Relaxed crystal structures

K2B12H12 (Fm-3), relaxed in r2SCAN+rVV10:
{"group": "Fm-3", "cell": {"a": 10.413}, "sites": [["K", "8c", 0.25, 0.25, 0.25], ["B", "48h", 0, 0.1382, 0.0847], ["H", "48h", 0, 0.2375, 0.1426]]}

Be3BC (R-3m), relaxed in r2SCAN+rVV10:
{"group": "R-3m", "cell": {"a": 3.054, "c": 25.346}, "sites": [["Be", "6c", 0, 0, 0.0442], ["B", "6c", 0, 0, 0.3445], ["Be", "6c", 0, 0, 0.426], ["C", "6c", 0, 0, 0.1174], ["Be", "6c", 0, 0, 0.1914]]}

Be2BC (R-3m), relaxed in r2SCAN+rVV10:
{"group": "R-3m", "cell": {"a": 3.033, "c": 20.09}, "sites": [["B", "6c", 0, 0, 0.3169], ["C", "6c", 0, 0, 0.2282], ["Be", "6c", 0, 0, 0.4061], ["Be", "6c", 0, 0, 0.1359]]}

Be9B2C4 (R3m), relaxed in r2SCAN+rVV10:
{"group": "R3m", "cell": {"a": 3.045, "c": 75.251}, "sites": [["B", "3a", 0, 0, 0], ["Be", "3a", 0, 0, 0.3236], ["B", "3a", 0, 0, 0.674], ["B", "3a", 0, 0, 0.7003], ["Be", "3a", 0, 0, 0.0242], ["B", "3a", 0, 0, 0.3741], ["C", "3a", 0, 0, 0.3995], ["Be", "3a", 0, 0, 0.7248], ["Be", "3a", 0, 0, 0.0746], ["C", "3a", 0, 0, 0.0994], ["Be", "3a", 0, 0, 0.4247], ["Be", "3a", 0, 0, 0.7745], ["C", "3a", 0, 0, 0.7992], ["Be", "3a", 0, 0, 0.1245], ["Be", "3a", 0, 0, 0.4744], ["C", "3a", 0, 0, 0.4991], ["Be", "3a", 0, 0, 0.8243], ["Be", "3a", 0, 0, 0.1742], ["C", "3a", 0, 0, 0.1989], ["Be", "3a", 0, 0, 0.5241], ["Be", "3a", 0, 0, 0.874], ["C", "3a", 0, 0, 0.8987], ["Be", "3a", 0, 0, 0.2239], ["Be", "3a", 0, 0, 0.5738], ["C", "3a", 0, 0, 0.5986], ["Be", "3a", 0, 0, 0.9238], ["Be", "3a", 0, 0, 0.2737], ["C", "3a", 0, 0, 0.2984], ["Be", "3a", 0, 0, 0.6236], ["Be", "3a", 0, 0, 0.9734]]}

Be24B4C11 (Imm2), relaxed in r2SCAN+rVV10:
{"group": "Imm2", "cell": {"a": 3.048, "b": 39.809, "c": 4.318}, "sites": [["C", "2a", 0, 0, 0], ["Be", "2b", 0, 0.5, 0.2501], ["Be", "2b", 0, 0.5, 0.7499], ["C", "4d", 0, 0.4616, 0], ["Be", "4d", 0, 0.0384, 0.25], ["Be", "4d", 0, 0.0384, 0.7499], ["C", "4d", 0, 0.0767, 0], ["Be", "4d", 0, 0.4233, 0.2504], ["Be", "4d", 0, 0.4232, 0.75], ["C", "4d", 0, 0.3848, 0.0001], ["Be", "4d", 0, 0.1152, 0.2498], ["Be", "4d", 0, 0.115, 0.7498], ["C", "4d", 0, 0.1533, -0.0003], ["Be", "4d", 0, 0.3468, 0.2525], ["Be", "4d", 0, 0.3463, 0.7504], ["C", "4d", 0, 0.3079, -0.0024], ["Be", "4d", 0, 0.1921, 0.2562], ["Be", "4d", 0, 0.1916, 0.7522], ["B", "4d", 0, 0.2319, 0.0217], ["B", "4d", 0, 0.2684, 0.7603], ["Be", "4d", 0, 0.2705, 0.2574]]}

Be3B14 (R3m), relaxed in r2SCAN:
{"group": "R3m", "cell": {"a": 5.85, "c": 12.209}, "sites": [["Be", "9b", 0.1299, 0.8701, 0], ["B", "3a", 0, 0, 0.1237], ["B", "3a", 0, 0, 0.8882], ["B", "9b", 0.1112, 0.8888, 0.4042], ["B", "9b", 0.1652, 0.8348, 0.5435], ["B", "9b", 0.1661, 0.8339, 0.1533], ["B", "9b", 0.2236, 0.7764, 0.2945]]}

BeB7 (Ima2), relaxed in r2SCAN:
{"group": "Ima2", "cell": {"a": 10.274, "b": 8.128, "c": 5.742}, "sites": [["Be", "4b", 0.25, 0.0224, 0], ["Be", "4b", 0.25, 0.6763, 0.0021], ["B", "8c", 0.0628, 0.1664, 0.1547], ["B", "8c", 0.064, 0.1633, 0.475], ["B", "8c", 0.0764, 0.5473, 0.5629], ["B", "8c", 0.0786, 0.5473, 0.0695], ["B", "8c", 0.0839, 0.6723, 0.8175], ["B", "8c", 0.157, 0.6323, 0.3142], ["B", "8c", 0.1641, 0.0279, 0.3155]]}

BeB3 (Ima2), relaxed in r2SCAN:
{"group": "Ima2", "cell": {"a": 10.296, "b": 8.371, "c": 6.202}, "sites": [["Be", "4b", 0.25, 0.0169, 0.02], ["Be", "4b", 0.25, 0.6738, -0.0143], ["B", "8c", 0.0471, 0.1739, 0.1495], ["B", "8c", 0.0523, 0.1677, 0.4618], ["B", "8c", 0.0795, 0.5339, 0.5772], ["B", "8c", 0.0831, 0.5367, 0.0355], ["B", "8c", 0.0943, 0.6538, 0.8088], ["Be", "8c", 0.1344, 0.6244, 0.3028], ["B", "8c", 0.1621, 0.0492, 0.3042]]}

BeB7 (Ima2), relaxed in r2SCAN+rVV10:
{"group": "Ima2", "cell": {"a": 10.257, "b": 8.119, "c": 5.739}, "sites": [["Be", "4b", 0.25, 0.0252, 0], ["Be", "4b", 0.25, 0.6771, 0.0042], ["B", "8c", 0.0632, 0.1663, 0.1564], ["B", "8c", 0.0644, 0.1633, 0.4766], ["B", "8c", 0.0764, 0.5474, 0.5644], ["B", "8c", 0.0786, 0.5473, 0.0714], ["B", "8c", 0.0838, 0.6726, 0.8191], ["B", "8c", 0.1571, 0.632, 0.316], ["B", "8c", 0.1642, 0.0275, 0.3171]]}

BeB7 (C2/m), relaxed in r2SCAN+rVV10:
{"group": "C2/m", "cell": {"a": 8.708, "b": 5.794, "c": 5.195, "beta": 116.62}, "sites": [["Be", "4i", 0.1148, 0, 0.2812], ["B", "4i", 0.1136, 0, 0.9003], ["B", "4i", 0.311, 0, 0.1889], ["B", "4i", 0.4928, 0, 0.8318], ["B", "8j", 0.0542, 0.2511, 0.7001], ["B", "8j", 0.1612, 0.3379, 0.4855]]}

BeB7 (Cm), relaxed in r2SCAN+rVV10:
{"group": "Cm", "cell": {"a": 8.637, "b": 5.851, "c": 5.22, "beta": 117.42}, "sites": [["Be", "4b", 0, 0.2003, 0], ["B", "2a", 0.0225, 0, 0.7601], ["B", "2a", 0.2209, 0, 0.0834], ["B", "2a", 0.4088, 0, 0.7129], ["B", "2a", 0.4213, 0, 0.0664], ["B", "2a", 0.6153, 0, 0.6935], ["B", "2a", 0.8138, 0, 0.9883], ["B", "4b", 0.085, 0.343, 0.3865], ["B", "4b", 0.2457, 0.1583, 0.3899], ["B", "4b", 0.3582, 0.253, 0.1964], ["B", "4b", 0.4704, 0.247, 0.5805]]}
